Relaxed structures from a DFT study of SiH2N(C(CH3)(NCH3))(CH3) adsorbed on Ru/Si-terminated CsCl-type RuSi(110)

They can include metastable forms and reference structures, such as a clean host or a free molecule. Learned potentials proposed many of the starting structures, and made any amorphous part.

A slab (C4H11N2Ru32Si33), relaxed in rev-vdW-DF2 with the first 32 atoms held:
82
Lattice="10.1525 0 0 -3.3842 9.5719 0 0 0 25" pbc="T T F"
Ru 0.846 1.196 6
Si 3.384 1.196 6
Ru 5.922 1.196 6
Si 8.46 1.196 6
Si 0 3.59 6
Ru 2.538 3.59 6
Si 5.076 3.59 6
Ru 7.614 3.59 6
Ru -0.846 5.982 6
Si 1.692 5.982 6
Ru 4.23 5.982 6
Si 6.768 5.982 6
Si -1.692 8.375 6
Ru 0.846 8.375 6
Si 3.384 8.375 6
Ru 5.922 8.375 6
Si 0 0 8.072
Ru 2.538 0 8.072
Si 5.076 0 8.072
Ru 7.614 0 8.072
Ru -0.846 2.393 8.072
Si 1.692 2.393 8.072
Ru 4.23 2.393 8.072
Si 6.768 2.393 8.072
Si -1.692 4.786 8.072
Ru 0.846 4.786 8.072
Si 3.384 4.786 8.072
Ru 5.922 4.786 8.072
Ru -2.538 7.179 8.072
Si 0 7.179 8.072
Ru 2.538 7.179 8.072
Si 5.076 7.179 8.072
Ru 0.789 1.233 10.13
Ru 5.919 1.202 10.081
Ru 2.543 3.572 10.079
Ru 4.281 5.942 10.131
Ru -0.859 5.994 10.108
Si 1.702 5.989 10.149
Si -1.676 8.397 10.148
Ru 0.847 8.379 10.077
Ru 5.936 8.367 10.115
Si 3.38 1.192 10.168
Si 8.455 1.204 10.21
Si 0.003 3.597 10.203
Si 5.055 3.562 10.173
Ru 7.611 3.598 10.152
Si 6.783 5.984 10.202
Si 3.375 8.38 10.164
Ru 4.205 2.36 12.125
Ru 0.921 4.812 12.096
Ru 2.525 7.175 12.109
Ru -0.849 9.564 12.102
Ru 4.186 9.57 12.116
Si 6.721 2.373 12.161
Ru 7.577 7.136 12.205
Si -0.012 7.182 12.248
Si 5.013 7.218 12.223
Si 6.771 9.538 12.222
Ru -0.842 2.397 12.291
Si 1.694 2.402 12.26
Si 3.411 4.793 12.298
Ru 5.917 4.772 12.292
Si 1.675 9.539 12.306
Si -1.524 4.799 12.374
H 5.905 4.588 14.006
Si 7.003 5.936 14.136
N 8.848 2.514 14.436
N -1.664 4.838 14.506
H 8.069 0.571 14.706
H 9.821 0.734 14.935
H -0.518 6.581 14.86
C 8.857 1.221 15.131
C 8.368 3.532 15.078
H 0.376 5.048 15.098
C -0.59 5.555 15.249
H 6.494 6.341 15.496
H 8.712 1.313 16.215
H -0.831 5.602 16.324
H 6.917 2.699 16.436
C 7.714 3.458 16.435
H 7.267 4.427 16.69
H 8.431 3.19 17.226

A slab (C4H11N2Ru32Si33), relaxed in rev-vdW-DF2 with the first 32 atoms held:
82
Lattice="10.1525 0 0 -3.3842 9.5719 0 0 0 25" pbc="T T F"
Ru 0.846 1.196 6
Si 3.384 1.196 6
Ru 5.922 1.196 6
Si 8.46 1.196 6
Si 0 3.59 6
Ru 2.538 3.59 6
Si 5.076 3.59 6
Ru 7.614 3.59 6
Ru -0.846 5.982 6
Si 1.692 5.982 6
Ru 4.23 5.982 6
Si 6.768 5.982 6
Si -1.692 8.375 6
Ru 0.846 8.375 6
Si 3.384 8.375 6
Ru 5.922 8.375 6
Si 0 0 8.072
Ru 2.538 0 8.072
Si 5.076 0 8.072
Ru 7.614 0 8.072
Ru -0.846 2.393 8.072
Si 1.692 2.393 8.072
Ru 4.23 2.393 8.072
Si 6.768 2.393 8.072
Si -1.692 4.786 8.072
Ru 0.846 4.786 8.072
Si 3.384 4.786 8.072
Ru 5.922 4.786 8.072
Ru -2.538 7.179 8.072
Si 0 7.179 8.072
Ru 2.538 7.179 8.072
Si 5.076 7.179 8.072
Ru 7.637 3.613 10.033
Ru 5.897 1.182 10.06
Ru 2.551 3.58 10.113
Ru -0.843 5.999 10.096
Ru 4.245 5.97 10.094
Ru 0.797 8.398 10.137
Ru 5.924 8.384 10.096
Ru 0.879 1.168 10.15
Si 3.386 1.208 10.197
Si 8.419 1.218 10.2
Si -0.01 3.592 10.188
Si 5.137 3.602 10.158
Si 1.687 5.974 10.179
Si 6.768 5.981 10.183
Si -1.706 8.354 10.192
Si 3.402 8.364 10.179
Ru 7.614 0.017 12.136
Ru 9.22 2.389 12.137
Ru 5.956 4.722 12.132
Ru 0.821 4.805 12.133
Ru 2.547 7.135 12.116
Ru 7.591 7.171 12.136
Si 1.791 9.546 12.143
Si 1.589 2.445 12.218
Ru 4.229 2.39 12.182
Si 8.438 4.751 12.232
Si 0.005 0.004 12.263
Ru 2.567 0.026 12.307
Si 3.366 4.755 12.287
Si 5.061 7.149 12.278
Si -0.006 7.179 12.259
Si 6.594 2.247 12.93
H 2.571 0 14.042
Si 3.656 1.338 14.173
N 6.655 2.076 14.838
H 7.666 3.894 15
N 4.982 0.46 15.141
H 2.882 1.916 15.328
H 8.717 2.489 15.275
H 0.338 8.361 15.275
C 6.143 1.041 15.512
C 7.706 2.895 15.457
H 2.009 8.031 15.741
C 1.205 8.778 15.8
H 3.877 8.993 16.291
H 7.533 3.01 16.535
C 6.913 0.411 16.638
H 7.798 0.989 16.91
H 0.929 8.94 16.855
H 6.295 0.248 17.531

A slab (C4H11N2Ru32Si33), relaxed in rev-vdW-DF2 with the first 32 atoms held:
82
Lattice="10.1525 0 0 -3.3842 9.5719 0 0 0 25" pbc="T T F"
Ru 0.846 1.196 6
Si 3.384 1.196 6
Ru 5.922 1.196 6
Si 8.46 1.196 6
Si 0 3.59 6
Ru 2.538 3.59 6
Si 5.076 3.59 6
Ru 7.614 3.59 6
Ru -0.846 5.982 6
Si 1.692 5.982 6
Ru 4.23 5.982 6
Si 6.768 5.982 6
Si -1.692 8.375 6
Ru 0.846 8.375 6
Si 3.384 8.375 6
Ru 5.922 8.375 6
Si 0 0 8.072
Ru 2.538 0 8.072
Si 5.076 0 8.072
Ru 7.614 0 8.072
Ru -0.846 2.393 8.072
Si 1.692 2.393 8.072
Ru 4.23 2.393 8.072
Si 6.768 2.393 8.072
Si -1.692 4.786 8.072
Ru 0.846 4.786 8.072
Si 3.384 4.786 8.072
Ru 5.922 4.786 8.072
Ru -2.538 7.179 8.072
Si 0 7.179 8.072
Ru 2.538 7.179 8.072
Si 5.076 7.179 8.072
Ru 0.848 1.19 10.084
Ru 5.916 1.199 10.063
Si 8.454 1.213 10.148
Ru 2.539 3.584 10.067
Si 5.061 3.55 10.146
Ru 7.579 3.62 10.119
Ru 4.293 5.933 10.147
Ru 0.833 8.365 10.06
Si 3.357 8.415 10.141
Ru 5.927 8.37 10.092
Si 3.377 1.177 10.151
Si 0.034 3.59 10.216
Si 1.705 5.974 10.171
Si 6.788 6.004 10.215
Si -1.708 8.391 10.189
Ru -0.882 5.997 10.28
Ru 7.588 0.08 12.109
Ru 4.205 2.337 12.094
Ru 9.298 2.358 12.099
Ru 2.549 7.23 12.064
Si 4.966 7.34 12.137
Ru -0.826 9.552 12.122
Ru 1.008 4.768 12.154
Si 3.422 4.755 12.21
Si 0.008 0.064 12.322
Si 1.676 2.38 12.283
Si 6.762 2.381 12.255
Ru 5.937 4.701 12.297
Si 8.475 4.66 12.341
Si 0.024 7.224 12.306
Ru 7.412 7.28 12.29
Si 1.695 9.562 12.317
N 0.102 6.035 13.764
H 6.024 4.399 13.981
C -1.209 5.448 14.104
Si 6.225 6.16 14.054
N -2.212 6.524 14.368
H 1.886 6.885 14.49
C 1.034 6.306 14.885
H -0.364 3.681 15.014
H -1.08 8.181 15.074
C -1.135 4.435 15.238
H 5.451 6.637 15.237
H 8.055 3.907 15.326
H 1.428 5.364 15.293
C -1.909 7.536 15.401
H -2.789 8.181 15.538
H 0.565 6.887 15.694
H -0.902 4.896 16.212
H -1.665 7.058 16.364

A slab (C4H11N2Ru32Si33), relaxed in rev-vdW-DF2 with the first 32 atoms held:
82
Lattice="10.1525 0 0 -3.3842 9.5719 0 0 0 25" pbc="T T F"
Ru 0.846 1.196 6
Si 3.384 1.196 6
Ru 5.922 1.196 6
Si 8.46 1.196 6
Si 0 3.59 6
Ru 2.538 3.59 6
Si 5.076 3.59 6
Ru 7.614 3.59 6
Ru -0.846 5.982 6
Si 1.692 5.982 6
Ru 4.23 5.982 6
Si 6.768 5.982 6
Si -1.692 8.375 6
Ru 0.846 8.375 6
Si 3.384 8.375 6
Ru 5.922 8.375 6
Si 0 0 8.072
Ru 2.538 0 8.072
Si 5.076 0 8.072
Ru 7.614 0 8.072
Ru -0.846 2.393 8.072
Si 1.692 2.393 8.072
Ru 4.23 2.393 8.072
Si 6.768 2.393 8.072
Si -1.692 4.786 8.072
Ru 0.846 4.786 8.072
Si 3.384 4.786 8.072
Ru 5.922 4.786 8.072
Ru -2.538 7.179 8.072
Si 0 7.179 8.072
Ru 2.538 7.179 8.072
Si 5.076 7.179 8.072
Ru 0.825 1.191 10.092
Ru 5.91 1.182 10.075
Si 8.437 1.178 10.137
Ru 2.531 3.586 10.074
Ru 7.626 3.562 10.092
Ru 4.212 5.985 10.088
Ru 0.842 8.345 10.066
Ru 5.904 8.365 10.069
Si 3.414 1.207 10.156
Si 0.026 3.612 10.223
Si 5.091 3.592 10.16
Ru -0.855 5.954 10.235
Si 1.713 5.98 10.216
Si 6.769 6.019 10.223
Si -1.697 8.386 10.175
Si 3.377 8.382 10.165
Ru 2.6 0.033 12.074
Ru 7.613 0.029 12.101
Ru 4.286 2.427 12.121
Ru 5.896 4.784 12.1
Ru 2.548 7.243 12.137
Si 0.003 0.07 12.248
Si 1.766 2.35 12.187
Ru -0.812 2.405 12.173
Ru 0.99 4.701 12.226
Ru -2.59 7.348 12.159
Si 5.1 0.06 12.282
Si 6.815 2.433 12.316
Si 3.416 4.828 12.3
Si 0.062 7.15 12.281
Si 5.099 7.196 12.254
Si 8.352 4.7 12.356
N -1.057 6.878 13.741
C -1.213 5.445 14.086
N 0.114 4.766 14.302
Si -0.136 2.934 14.391
H -0.768 8.84 14.464
H 1.208 2.502 14.917
C -1.057 7.85 14.861
H 7.041 5.863 15.011
H 1.321 6.348 15.062
C 7.938 5.261 15.222
H 7.619 4.214 15.299
C 0.992 5.338 15.347
H -2.064 7.948 15.292
H 1.886 4.707 15.434
H 9.1 2.654 15.555
H -0.345 7.575 15.653
H -1.808 5.566 16.201
H 0.485 5.37 16.328

A slab (C4H11N2Ru32Si33), relaxed in rev-vdW-DF2 with the first 32 atoms held:
82
Lattice="10.1525 0 0 -3.3842 9.5719 0 0 0 25" pbc="T T F"
Ru 0.846 1.196 6
Si 3.384 1.196 6
Ru 5.922 1.196 6
Si 8.46 1.196 6
Si 0 3.59 6
Ru 2.538 3.59 6
Si 5.076 3.59 6
Ru 7.614 3.59 6
Ru -0.846 5.982 6
Si 1.692 5.982 6
Ru 4.23 5.982 6
Si 6.768 5.982 6
Si -1.692 8.375 6
Ru 0.846 8.375 6
Si 3.384 8.375 6
Ru 5.922 8.375 6
Si 0 0 8.072
Ru 2.538 0 8.072
Si 5.076 0 8.072
Ru 7.614 0 8.072
Ru -0.846 2.393 8.072
Si 1.692 2.393 8.072
Ru 4.23 2.393 8.072
Si 6.768 2.393 8.072
Si -1.692 4.786 8.072
Ru 0.846 4.786 8.072
Si 3.384 4.786 8.072
Ru 5.922 4.786 8.072
Ru -2.538 7.179 8.072
Si 0 7.179 8.072
Ru 2.538 7.179 8.072
Si 5.076 7.179 8.072
Ru 0.837 1.201 10.082
Ru 5.974 1.162 10.146
Ru 2.54 3.593 10.085
Ru 7.559 3.622 10.132
Ru -0.855 5.977 10.086
Ru 4.252 5.959 10.13
Ru 0.87 8.358 10.103
Ru 5.89 8.402 10.125
Si 3.374 1.194 10.167
Si 8.476 1.217 10.185
Si -0.003 3.591 10.172
Si 5.073 3.584 10.222
Si 1.657 5.954 10.153
Si 6.784 5.977 10.196
Si -1.681 8.377 10.164
Si 3.379 8.373 10.203
Ru 2.518 0 12.111
Ru -0.841 2.429 12.117
Ru 4.198 2.365 12.12
Ru 0.834 4.786 12.117
Si 5.136 7.131 12.106
Ru -2.499 7.199 12.118
Si 0.027 0.055 12.246
Si 6.782 2.361 12.209
Si 3.34 4.767 12.2
Ru 2.567 7.196 12.191
Si 1.625 9.562 12.247
Si 1.684 2.375 12.328
Si -1.683 4.815 12.289
Ru 5.92 4.782 12.303
Si 0.038 7.201 12.318
Ru 4.255 9.53 12.313
H 4.359 9.504 14.06
Si 3.492 8.032 14.216
H 6.891 7.273 14.356
N 5.553 4.801 14.583
H 4.771 2.805 14.653
N 4.822 7.003 14.941
H 6.51 2.981 14.986
C 4.648 5.636 15.046
C 5.53 3.45 15.147
C 6.18 7.492 15.188
H 6.156 8.581 15.324
H 3.025 4.229 15.382
H 2.698 8.54 15.387
H 2.628 5.944 15.705
C 3.414 5.179 15.774
H 6.585 7.014 16.093
H 5.324 3.468 16.23
H 3.642 5.046 16.847
